Relaxed point defects in TeW3Mg4O16 (P2)

Each is one defect in a periodic cell, named by the atoms that it adds and removes. Nearby atoms may have rearranged, and its site needn't be the most stable one. Unless it was free, the lattice is the bulk crystal's, which may come from another functional.

One O vacancy (Mg16O63Te4W12), relaxed in HSE06:
95
Lattice="-9.3881 -5.6673 0.0103 0 -11.3345 0 -0.1922 5.6673 9.8747" pbc="T T T"
W -4.682 -10.306 0.015
Te -0.012 -10.211 0.009
Mg -7.039 -7.602 0.019
Mg -2.391 -7.563 0.013
Te -0.008 -4.684 0.009
W -4.736 -4.642 0.023
Mg -2.316 -1.861 0.04
O -8.188 -9.193 0.787
O -3.526 -9.212 0.8
O -3.555 -3.551 0.771
O -3.736 -11.974 0.942
O -8.411 -11.928 0.914
O -3.745 -6.277 0.944
O -8.357 -6.341 0.98
O -5.749 -10.757 1.533
O -1.089 -10.772 1.592
O -5.766 -5.073 1.578
O -1.048 -5.064 1.559
O -5.987 -13.491 1.742
O -1.234 -7.79 1.732
O -5.933 -7.822 1.765
O -1.258 -2.133 1.776
W -9.417 -6.688 2.431
W -4.773 -12.376 2.482
Mg -7.111 -9.482 2.475
Mg -2.382 -9.534 2.526
W -4.753 -6.711 2.497
W -0.06 -6.697 2.477
Mg -2.375 -3.804 2.501
Mg -6.971 -3.858 2.628
O -8.231 -13.496 3.115
O -3.54 -7.788 3.232
O -3.574 -2.13 3.221
O -8.261 -7.765 3.258
O -3.781 -10.754 3.411
O -8.442 -10.727 3.403
O -3.756 -5.057 3.416
O -8.43 -5.017 3.384
O -5.806 -11.965 4.011
O -5.78 -6.282 4.029
O -1.077 -6.246 4.02
O -1.062 -0.542 4.072
O -5.968 -9.221 4.207
O -1.296 -9.153 4.199
O -1.298 -3.504 4.186
O -5.933 -3.515 4.264
Mg -7.147 -7.582 4.946
Te -0.098 -4.681 4.949
Mg -2.423 -1.882 4.942
Te -0.109 0.966 4.931
W -4.787 -10.322 4.956
Mg -2.415 -7.587 4.976
W -4.749 -4.65 4.968
Mg -7.166 -1.896 4.952
O -8.292 -9.154 5.712
O -3.61 -9.222 5.712
O -8.288 -3.508 5.685
O -3.587 -3.54 5.715
O -8.516 -11.896 5.838
O -3.788 -6.298 5.871
O -8.485 -6.223 5.903
O -3.822 -0.626 5.878
O -5.836 -10.728 6.486
O -5.798 -5.067 6.494
O -1.171 -5.027 6.466
O -1.126 0.649 6.518
O -6.031 -7.799 6.705
O -1.355 -7.702 6.746
O -6.058 -2.125 6.683
O -1.343 -2.074 6.703
Mg -7.205 -9.481 7.39
W -9.529 -6.675 7.434
W -4.817 -6.694 7.405
Mg -7.2 -3.819 7.379
Mg -2.489 -3.808 7.435
W -4.876 -1.016 7.417
W -9.499 -12.303 7.463
Mg -2.469 1.872 7.466
O -8.326 -2.105 8.14
O -8.56 -10.693 8.222
O -8.358 -7.757 8.231
O -3.641 -7.782 8.183
O -3.676 -2.095 8.16
O -3.842 -5.059 8.358
O -8.525 -5.036 8.357
O -3.908 0.649 8.357
O -5.856 -6.246 8.927
O -1.132 -6.148 9.019
O -5.903 -0.613 8.964
O -1.196 -0.524 8.965
O -6.057 -3.543 9.137
O -1.501 -3.456 9.104
O -6.187 -9.207 9.23
O -1.392 2.188 9.153
Mg -7.12 -7.381 9.845
